Relaxed structures: amorphous Ta1O2.14N0.24 on 4H-SiC

The learned potential PET-MAD made the insulator by melting and quenching. DFT then relaxed each cell, the stacks only partly.

A periodic stack with two interfaces, and hydrogen caps where the channel is cut (C120H24N8O70Si120Ta28), relaxed in r2SCAN:
370
Lattice="9.2284 5.328 0 -9.2284 5.328 0 0 0 44.8208" pbc="T T T"
Si -3.104 5.316 -0.001
Si 0.004 5.351 0.016
Si 3.093 5.354 0.034
Si 6.159 5.297 0.114
Si -4.607 7.977 0.051
Si -1.554 7.952 0.098
C -1.538 4.392 0.505
C 0.001 1.784 0.586
C 3.048 1.789 0.562
C -7.686 4.457 0.607
C 1.541 4.468 0.645
C 3.052 7.137 0.577
C 6.131 7.09 0.615
C -4.622 4.441 0.676
C 4.612 4.43 0.67
C -3.095 7.085 0.667
C -0.017 7.091 0.693
C -1.52 9.753 0.654
Si -3.078 1.779 2.509
Si 0 1.781 2.491
Si 3.067 1.776 2.494
Si -7.688 4.443 2.503
Si -4.618 4.439 2.525
Si -1.538 4.422 2.469
Si 1.538 4.445 2.521
Si 4.613 4.438 2.542
Si -3.082 7.097 2.535
Si 0 7.099 2.542
Si 3.07 7.113 2.495
Si -1.53 9.764 2.533
C -1.538 0.888 3.142
C 1.538 0.888 3.142
C -6.152 3.552 3.142
C -3.076 3.552 3.142
C 0 3.552 3.142
C 3.076 3.552 3.142
C 6.152 3.552 3.142
C -4.614 6.216 3.142
C -1.538 6.216 3.142
C 1.538 6.216 3.142
C 4.614 6.216 3.142
C 0 8.88 3.142
Si -1.538 0.888 5.036
Si 1.538 0.888 5.036
Si -6.152 3.552 5.036
Si -3.076 3.552 5.036
Si 0 3.552 5.036
Si 3.076 3.552 5.036
Si 6.152 3.552 5.036
Si -4.614 6.216 5.036
Si -1.538 6.216 5.036
Si 1.538 6.216 5.036
Si 4.614 6.216 5.036
Si 0 8.88 5.036
C -3.076 1.776 5.666
C 0 1.776 5.666
C 3.076 1.776 5.666
C -7.69 4.44 5.666
C -4.614 4.44 5.666
C -1.538 4.44 5.666
C 1.538 4.44 5.666
C 4.614 4.44 5.666
C 7.69 4.44 5.666
C -3.076 7.104 5.666
C 0 7.104 5.666
C 3.076 7.104 5.666
Si -3.076 1.776 7.554
Si 0 1.776 7.554
Si 3.076 1.776 7.554
Si -7.69 4.44 7.554
Si -4.614 4.44 7.554
Si -1.538 4.44 7.554
Si 1.538 4.44 7.554
Si 4.614 4.44 7.554
Si 7.69 4.44 7.554
Si -3.076 7.104 7.554
Si 0 7.104 7.554
Si 3.076 7.104 7.554
C 0 0 8.178
C -4.614 2.664 8.178
C -1.538 2.664 8.178
C 1.538 2.664 8.178
C 4.614 2.664 8.178
C -6.152 5.328 8.178
C -3.076 5.328 8.178
C 0 5.328 8.178
C 3.076 5.328 8.178
C 6.152 5.328 8.178
C -1.538 7.992 8.178
C 1.538 7.992 8.178
Si 0 0 10.071
Si -4.614 2.664 10.071
Si -1.538 2.664 10.071
Si 1.538 2.664 10.071
Si 4.614 2.664 10.071
Si -6.152 5.328 10.071
Si -3.076 5.328 10.071
Si 0 5.328 10.071
Si 3.076 5.328 10.071
Si 6.152 5.328 10.071
Si -1.538 7.992 10.071
Si 1.538 7.992 10.071
C -3.076 1.776 10.702
C 0 1.776 10.702
C 3.076 1.776 10.702
C -7.69 4.44 10.702
C -4.614 4.44 10.702
C -1.538 4.44 10.702
C 1.538 4.44 10.702
C 4.614 4.44 10.702
C 7.69 4.44 10.702
C -3.076 7.104 10.702
C 0 7.104 10.702
C 3.076 7.104 10.702
H -3.076 1.776 11.772
H 0 1.776 11.772
H 3.076 1.776 11.772
H -7.69 4.44 11.772
H -4.614 4.44 11.772
H -1.538 4.44 11.772
H 1.538 4.44 11.772
H 4.614 4.44 11.772
H 7.69 4.44 11.772
H -3.076 7.104 11.772
H 0 7.104 11.772
H 3.076 7.104 11.772
H -3.076 1.776 15.632
H 0 1.776 15.632
H 3.076 1.776 15.632
H -7.69 4.44 15.632
H -4.614 4.44 15.632
H -1.538 4.44 15.632
H 1.538 4.44 15.632
H 4.614 4.44 15.632
H 7.69 4.44 15.632
H -3.076 7.104 15.632
H 0 7.104 15.632
H 3.076 7.104 15.632
C -3.076 1.776 16.702
C 0 1.776 16.702
C 3.076 1.776 16.702
C -7.69 4.44 16.702
C -4.614 4.44 16.702
C -1.538 4.44 16.702
C 1.538 4.44 16.702
C 4.614 4.44 16.702
C 7.69 4.44 16.702
C -3.076 7.104 16.702
C 0 7.104 16.702
C 3.076 7.104 16.702
Si 0 0 17.333
Si -4.614 2.664 17.333
Si -1.538 2.664 17.333
Si 1.538 2.664 17.333
Si 4.614 2.664 17.333
Si -6.152 5.328 17.333
Si -3.076 5.328 17.333
Si 0 5.328 17.333
Si 3.076 5.328 17.333
Si 6.152 5.328 17.333
Si -1.538 7.992 17.333
Si 1.538 7.992 17.333
C 0 0 19.227
C -4.614 2.664 19.227
C -1.538 2.664 19.227
C 1.538 2.664 19.227
C 4.614 2.664 19.227
C -6.152 5.328 19.227
C -3.076 5.328 19.227
C 0 5.328 19.227
C 3.076 5.328 19.227
C 6.152 5.328 19.227
C -1.538 7.992 19.227
C 1.538 7.992 19.227
Si -3.076 1.776 19.85
Si 0 1.776 19.85
Si 3.076 1.776 19.85
Si -7.69 4.44 19.85
Si -4.614 4.44 19.85
Si -1.538 4.44 19.85
Si 1.538 4.44 19.85
Si 4.614 4.44 19.85
Si 7.69 4.44 19.85
Si -3.076 7.104 19.85
Si 0 7.104 19.85
Si 3.076 7.104 19.85
C -3.076 1.776 21.738
C 0 1.776 21.738
C 3.076 1.776 21.738
C -7.69 4.44 21.738
C -4.614 4.44 21.738
C -1.538 4.44 21.738
C 1.538 4.44 21.738
C 4.614 4.44 21.738
C 7.69 4.44 21.738
C -3.076 7.104 21.738
C 0 7.104 21.738
C 3.076 7.104 21.738
Si -1.538 0.888 22.369
Si 1.538 0.888 22.369
Si -6.152 3.552 22.369
Si -3.076 3.552 22.369
Si 0 3.552 22.369
Si 3.076 3.552 22.369
Si 6.152 3.552 22.369
Si -4.614 6.216 22.369
Si -1.538 6.216 22.369
Si 1.538 6.216 22.369
Si 4.614 6.216 22.369
Si 0 8.88 22.369
C -1.538 0.888 24.262
C 1.538 0.888 24.262
C -6.152 3.552 24.262
C -3.076 3.552 24.262
C 0 3.552 24.262
C 3.076 3.552 24.262
C 6.152 3.552 24.262
C -4.614 6.216 24.262
C -1.538 6.216 24.262
C 1.538 6.216 24.262
C 4.614 6.216 24.262
C 0 8.88 24.262
Si -0.006 1.77 24.898
Si 3.059 1.775 24.896
Si -4.616 4.441 24.896
Si -1.54 4.441 24.874
Si 1.538 4.44 24.906
Si 4.624 4.444 24.882
Si -3.065 7.106 24.886
Si 0.004 7.109 24.901
Si 3.08 7.106 24.892
Si 6.148 7.099 24.884
Si -1.531 9.763 24.882
Si 1.547 9.755 24.893
C -1.541 4.44 26.741
C -0.027 1.758 26.802
C 3.03 1.783 26.801
C 1.542 4.448 26.825
C 4.649 4.444 26.774
C -4.612 4.454 26.801
C -3.055 7.118 26.769
C 0.015 7.112 26.786
C 3.104 7.1 26.772
C 6.138 7.093 26.765
C 1.577 9.73 26.78
C -1.504 9.763 26.752
Si 4.612 2.665 27.31
Si -4.601 2.666 27.414
Si -1.586 2.671 27.366
Si -6.164 5.327 27.405
Si -3.061 5.345 27.373
Si -0.024 5.344 27.381
Si 3.12 5.333 27.373
Si 6.21 5.323 27.391
Si -1.506 8.016 27.448
Si 0.05 10.609 27.378
Si 1.466 2.676 27.454
Si 1.574 7.939 27.473
O -4.714 7.924 28.927
O -1.745 2.781 28.997
O 6.466 5.286 29.019
O -3.056 5.414 29.031
O -0.199 5.404 29.007
O 3.239 5.393 29.004
O 0.206 10.398 29.005
O -4.52 2.73 29.063
O 1.145 2.693 29.096
O -6.21 5.37 29.105
N 1.753 7.828 29.193
N -1.427 8.085 29.193
Ta -1.429 6.375 30.221
Ta 7.785 4.623 30.268
Ta -4.911 6.634 30.271
Ta 1.812 9.411 30.437
Ta -0.234 2.825 30.459
Ta -3.366 3.458 30.476
Ta 2.623 6.357 30.51
O -0.933 1.17 30.851
O -1.558 4.191 31.009
O -3.146 7.035 30.971
O 1.368 5.146 31.117
O -4.413 4.904 31.171
O 0.174 9.342 31.247
O 2.752 8.073 31.477
N 3.596 2.387 31.584
O 6.738 4.11 31.745
O -6.772 5.403 31.785
N -3.662 2.292 31.86
O 3.667 5.362 31.884
N -0.861 6.899 31.946
O 0.866 2.885 31.97
Ta 2.469 3.873 32.379
Ta -2.322 7.775 32.727
Ta -5.529 5.952 33.136
O -3.783 6.712 33.453
Ta 4.517 7.713 33.498
O -4.897 4.193 33.582
O 2.821 2.337 33.857
O 1.868 4.664 34.032
O 2.748 7.125 33.992
O -1.823 8.71 34.359
O -0.439 6.212 34.789
O -6.577 5.431 34.859
O -3.678 2.228 35.032
Ta 1.541 6.182 35.126
O 0.31 2.285 35.248
O 5.102 4.115 35.527
Ta 2.084 1.791 35.553
O -3.178 5.25 35.932
O 1.113 8.063 35.94
Ta -2.364 9.191 36.108
O -1.553 3.569 36.23
O 3.07 5.868 36.335
O 7.984 5.34 36.441
Ta -1.351 5.698 36.368
O -5.423 3.624 36.466
O 3.317 2.659 36.62
O 0.602 5.082 36.633
Ta -3.531 3.53 36.709
Ta 2.038 9.422 36.727
Ta -0.743 1.898 36.824
O -1.865 7.513 36.845
O -7.944 5.881 36.916
Ta 3.952 4.432 37.144
O -2.613 1.91 37.692
N 5.735 4.535 37.989
O 0.185 2.703 38.156
O -3.577 4.297 38.416
O -1.206 5.29 38.36
O 2.584 4.161 38.469
O 2.04 8.936 38.514
Ta 0.778 4.673 38.616
O 1.273 6.462 38.779
Ta 5.945 6.027 39.181
N 4.179 6.668 39.246
Ta 2.576 7.542 39.788
Ta -2.628 5.192 39.95
O -1.593 1.172 40.272
O 0.464 4.247 40.479
O -4.203 5.889 40.65
O -1.375 6.429 40.837
O -5.902 3.554 40.913
O 5.834 5.006 40.923
O -2.866 3.772 41.041
O 3.096 3.866 41.018
O 1.53 6.651 41.23
O -0.759 9.263 41.235
Ta -0.297 7.612 41.926
Ta 1.513 4.604 42.015
Ta 7.644 5.754 42
Ta -4.63 4.464 42.054
Ta 4.493 4.262 42.154
O -1.643 2.087 43.074
O 1.392 3.043 43.143
N 3.202 5.277 43.127
O 4.698 2.736 43.212
O -4.55 2.858 43.182
O -5.983 5.263 43.169
O -3.276 5.305 43.218
O 9.126 5.374 43.18
O 0.172 5.485 43.178
O 1.105 8.107 43.23
O 6.179 5.143 43.268
O -1.578 7.781 43.297
Si -1.563 2.557 44.685
Si -4.619 2.693 44.805
Si 1.506 2.722 44.781
Si -9.218 5.331 44.813
Si -6.137 5.32 44.805
Si 1.465 8.016 44.806

A periodic stack with two interfaces, and hydrogen caps where the channel is cut (C120H24N8O70Si120Ta28), relaxed in r2SCAN:
370
Lattice="9.2284 5.328 0 -9.2284 5.328 0 0 0 44.4925" pbc="T T T"
Si -0.008 0.015 0.005
Si -1.551 2.642 0.026
Si 4.642 2.71 0.004
Si -0.009 5.324 0.003
Si 6.116 5.359 0.02
Si -1.532 7.988 0.008
Si 4.556 8.001 0.001
Si 1.543 2.69 0.139
C -4.686 4.467 0.543
C -3.114 1.8 0.629
C 3.097 1.806 0.63
C -1.552 4.429 0.605
C 7.668 4.453 0.584
C -3.073 7.101 0.597
C -0.007 7.107 0.633
C 3.044 7.095 0.62
C 1.518 9.758 0.585
C -0.002 1.778 0.668
C 1.53 4.459 0.67
C 4.613 4.463 0.66
Si -0.001 1.776 2.535
Si -4.634 4.447 2.474
Si -1.539 4.436 2.502
Si 1.538 4.447 2.535
Si 4.613 4.445 2.526
Si 7.686 4.44 2.503
Si -6.141 7.104 2.514
Si -3.074 7.101 2.499
Si 0.002 7.103 2.516
Si 3.068 7.1 2.51
Si 6.142 7.109 2.517
Si 1.539 9.762 2.492
C -1.538 0.888 3.142
C 1.538 0.888 3.142
C -6.152 3.552 3.142
C -3.076 3.552 3.142
C 0 3.552 3.142
C 3.076 3.552 3.142
C 6.152 3.552 3.142
C -4.614 6.216 3.142
C -1.538 6.216 3.142
C 1.538 6.216 3.142
C 4.614 6.216 3.142
C 0 8.88 3.142
Si -1.538 0.888 5.036
Si 1.538 0.888 5.036
Si -6.152 3.552 5.036
Si -3.076 3.552 5.036
Si 0 3.552 5.036
Si 3.076 3.552 5.036
Si 6.152 3.552 5.036
Si -4.614 6.216 5.036
Si -1.538 6.216 5.036
Si 1.538 6.216 5.036
Si 4.614 6.216 5.036
Si 0 8.88 5.036
C -3.076 1.776 5.666
C 0 1.776 5.666
C 3.076 1.776 5.666
C -7.69 4.44 5.666
C -4.614 4.44 5.666
C -1.538 4.44 5.666
C 1.538 4.44 5.666
C 4.614 4.44 5.666
C 7.69 4.44 5.666
C -3.076 7.104 5.666
C 0 7.104 5.666
C 3.076 7.104 5.666
Si -3.076 1.776 7.554
Si 0 1.776 7.554
Si 3.076 1.776 7.554
Si -7.69 4.44 7.554
Si -4.614 4.44 7.554
Si -1.538 4.44 7.554
Si 1.538 4.44 7.554
Si 4.614 4.44 7.554
Si 7.69 4.44 7.554
Si -3.076 7.104 7.554
Si 0 7.104 7.554
Si 3.076 7.104 7.554
C 0 0 8.178
C -4.614 2.664 8.178
C -1.538 2.664 8.178
C 1.538 2.664 8.178
C 4.614 2.664 8.178
C -6.152 5.328 8.178
C -3.076 5.328 8.178
C 0 5.328 8.178
C 3.076 5.328 8.178
C 6.152 5.328 8.178
C -1.538 7.992 8.178
C 1.538 7.992 8.178
Si 0 0 10.071
Si -4.614 2.664 10.071
Si -1.538 2.664 10.071
Si 1.538 2.664 10.071
Si 4.614 2.664 10.071
Si -6.152 5.328 10.071
Si -3.076 5.328 10.071
Si 0 5.328 10.071
Si 3.076 5.328 10.071
Si 6.152 5.328 10.071
Si -1.538 7.992 10.071
Si 1.538 7.992 10.071
C -3.076 1.776 10.702
C 0 1.776 10.702
C 3.076 1.776 10.702
C -7.69 4.44 10.702
C -4.614 4.44 10.702
C -1.538 4.44 10.702
C 1.538 4.44 10.702
C 4.614 4.44 10.702
C 7.69 4.44 10.702
C -3.076 7.104 10.702
C 0 7.104 10.702
C 3.076 7.104 10.702
H -3.076 1.776 11.772
H 0 1.776 11.772
H 3.076 1.776 11.772
H -7.69 4.44 11.772
H -4.614 4.44 11.772
H -1.538 4.44 11.772
H 1.538 4.44 11.772
H 4.614 4.44 11.772
H 7.69 4.44 11.772
H -3.076 7.104 11.772
H 0 7.104 11.772
H 3.076 7.104 11.772
H -3.076 1.776 15.632
H 0 1.776 15.632
H 3.076 1.776 15.632
H -7.69 4.44 15.632
H -4.614 4.44 15.632
H -1.538 4.44 15.632
H 1.538 4.44 15.632
H 4.614 4.44 15.632
H 7.69 4.44 15.632
H -3.076 7.104 15.632
H 0 7.104 15.632
H 3.076 7.104 15.632
C -3.076 1.776 16.702
C 0 1.776 16.702
C 3.076 1.776 16.702
C -7.69 4.44 16.702
C -4.614 4.44 16.702
C -1.538 4.44 16.702
C 1.538 4.44 16.702
C 4.614 4.44 16.702
C 7.69 4.44 16.702
C -3.076 7.104 16.702
C 0 7.104 16.702
C 3.076 7.104 16.702
Si 0 0 17.333
Si -4.614 2.664 17.333
Si -1.538 2.664 17.333
Si 1.538 2.664 17.333
Si 4.614 2.664 17.333
Si -6.152 5.328 17.333
Si -3.076 5.328 17.333
Si 0 5.328 17.333
Si 3.076 5.328 17.333
Si 6.152 5.328 17.333
Si -1.538 7.992 17.333
Si 1.538 7.992 17.333
C 0 0 19.227
C -4.614 2.664 19.227
C -1.538 2.664 19.227
C 1.538 2.664 19.227
C 4.614 2.664 19.227
C -6.152 5.328 19.227
C -3.076 5.328 19.227
C 0 5.328 19.227
C 3.076 5.328 19.227
C 6.152 5.328 19.227
C -1.538 7.992 19.227
C 1.538 7.992 19.227
Si -3.076 1.776 19.85
Si 0 1.776 19.85
Si 3.076 1.776 19.85
Si -7.69 4.44 19.85
Si -4.614 4.44 19.85
Si -1.538 4.44 19.85
Si 1.538 4.44 19.85
Si 4.614 4.44 19.85
Si 7.69 4.44 19.85
Si -3.076 7.104 19.85
Si 0 7.104 19.85
Si 3.076 7.104 19.85
C -3.076 1.776 21.738
C 0 1.776 21.738
C 3.076 1.776 21.738
C -7.69 4.44 21.738
C -4.614 4.44 21.738
C -1.538 4.44 21.738
C 1.538 4.44 21.738
C 4.614 4.44 21.738
C 7.69 4.44 21.738
C -3.076 7.104 21.738
C 0 7.104 21.738
C 3.076 7.104 21.738
Si -1.538 0.888 22.369
Si 1.538 0.888 22.369
Si -6.152 3.552 22.369
Si -3.076 3.552 22.369
Si 0 3.552 22.369
Si 3.076 3.552 22.369
Si 6.152 3.552 22.369
Si -4.614 6.216 22.369
Si -1.538 6.216 22.369
Si 1.538 6.216 22.369
Si 4.614 6.216 22.369
Si 0 8.88 22.369
C -1.538 0.888 24.262
C 1.538 0.888 24.262
C -6.152 3.552 24.262
C -3.076 3.552 24.262
C 0 3.552 24.262
C 3.076 3.552 24.262
C 6.152 3.552 24.262
C -4.614 6.216 24.262
C -1.538 6.216 24.262
C 1.538 6.216 24.262
C 4.614 6.216 24.262
C 0 8.88 24.262
Si -0.013 1.77 24.933
Si 3.08 1.778 24.91
Si -4.608 4.444 24.852
Si -1.54 4.441 24.924
Si 1.545 4.439 24.893
Si 4.615 4.432 24.889
Si -3.08 7.104 24.912
Si 0 7.107 24.874
Si 3.07 7.094 24.857
Si 6.158 7.093 24.877
Si -1.518 9.769 24.916
Si 1.542 9.764 24.875
C -7.653 4.42 26.737
C -4.592 4.438 26.697
C 0.011 7.109 26.739
C 3.068 7.073 26.723
C 6.15 7.064 26.747
C 1.565 4.433 26.792
C 4.631 4.423 26.777
C -6.148 7.099 26.831
C -3.081 7.107 26.833
C -1.471 9.762 26.842
C -0.033 1.765 26.869
C -1.535 4.447 26.862
Si 4.601 7.981 27.237
Si -6.124 5.283 27.343
Si 1.569 7.982 27.343
Si 1.514 2.662 27.409
Si -3.111 5.32 27.442
Si 0.043 5.346 27.395
Si 3.111 5.327 27.391
Si 6.189 5.286 27.384
Si -1.518 7.975 27.398
Si -1.62 2.659 27.494
Si 4.616 2.679 27.495
Si -9.112 5.306 27.52
O 4.487 8.028 28.831
O 1.414 2.719 29.035
O 6.174 5.072 29.016
O -6.039 5.189 28.98
O 0.224 5.574 28.995
O 1.567 7.989 29.004
O -2.037 2.706 29.085
O -8.701 5.242 29.114
O -3.392 5.341 29.086
O 3.287 5.339 29.07
O -1.428 7.875 29.069
N 4.613 2.766 29.298
Ta 0.024 7.209 30.056
Ta 4.687 4.742 30.174
Ta -3.604 2.924 30.302
Ta -4.67 6.377 30.256
Ta -7.344 4.627 30.542
Ta 1.299 2.384 30.87
O 5.376 6.538 30.878
N -6.46 6.375 31.052
N -5.397 3.725 31.167
O 0.564 8.64 31.15
O -0.354 3.081 31.371
O 2.2 3.884 31.468
O -2.658 4.164 31.477
O -0.375 6.096 31.502
O 0.513 0.57 31.642
O -3.885 6.7 31.891
O 4.476 4.457 32.022
Ta -1.079 4.554 32.4
O 2.831 6.714 32.724
O -7.231 4.269 32.946
Ta -5.54 3.217 33.049
Ta 2.797 4.916 33.061
O -3.89 2.315 33.593
O 0.883 4.635 33.611
Ta -8.433 5.615 33.569
O -1.989 5.657 33.664
O 1.289 2.064 33.753
O -1.247 3.145 33.802
O -4.727 4.833 33.785
O -2.853 8.261 33.816
O 8.221 5.208 33.938
Ta -3.717 6.425 33.879
O 3.465 4.537 34.753
Ta -2.539 2.221 34.949
O -5.188 7.297 34.874
Ta 0.415 3.301 35.139
O 2.953 8.119 35.087
Ta -2.121 9.372 35.066
O -7.663 5.228 35.41
O -0.678 1.967 35.811
N 6.265 5.815 35.799
O -3.163 6.198 35.843
O -2.969 3.542 36.094
O -0.459 4.726 36.136
O -0.799 8.598 36.066
Ta 3.716 3.187 36.265
O 1.821 3.101 36.368
O 5.734 3.488 36.424
Ta 2.415 9.234 36.383
Ta -2.089 5.224 36.91
O -5.357 4.229 37.549
O 3.945 4.714 37.575
Ta 5.73 5.25 37.559
O 1.23 8.477 37.638
O -5.418 7.324 37.898
O -1.367 6.728 37.95
O 7.398 4.491 38.226
O 5.313 7.043 38.162
Ta -0.613 8.389 38.151
O -2.782 4.47 38.516
Ta -4.331 3.329 38.947
Ta -5.355 7.147 39.725
O -0.204 8.282 40.041
O -4.44 5.457 40.128
O 3.382 8.399 40.118
O -7 6.256 40.204
O -3.8 8.1 40.292
O 6.308 5.151 40.474
O -0.536 0.949 40.599
N -3.016 2.913 40.573
O -1.323 5.927 40.597
O 4.097 5.915 40.578
O 3.138 3.455 40.672
O 1.473 6.221 40.733
O 0.613 3.063 40.824
Ta -2.84 4.86 41.029
Ta -2.17 1.327 41.38
Ta 4.84 4.266 41.458
Ta -0.22 7.096 41.568
Ta 3.149 7.156 41.551
Ta 1.097 1.283 41.663
Ta 1.479 4.482 41.677
N 3.107 5.22 42.742
N -3.1 5.192 42.768
N 0.139 5.351 42.783
O 6.038 5.435 42.839
O -6.62 5.691 42.789
O 1.506 7.84 42.759
O -1.337 7.93 42.844
O 4.354 7.869 42.85
O -0.004 0.141 42.866
O -1.568 2.401 42.898
O 4.801 2.935 42.887
O 1.529 2.771 42.976
Si -3.104 5.311 44.447
Si -6.248 5.408 44.367
Si 3.074 5.307 44.481
Si 1.518 7.978 44.466
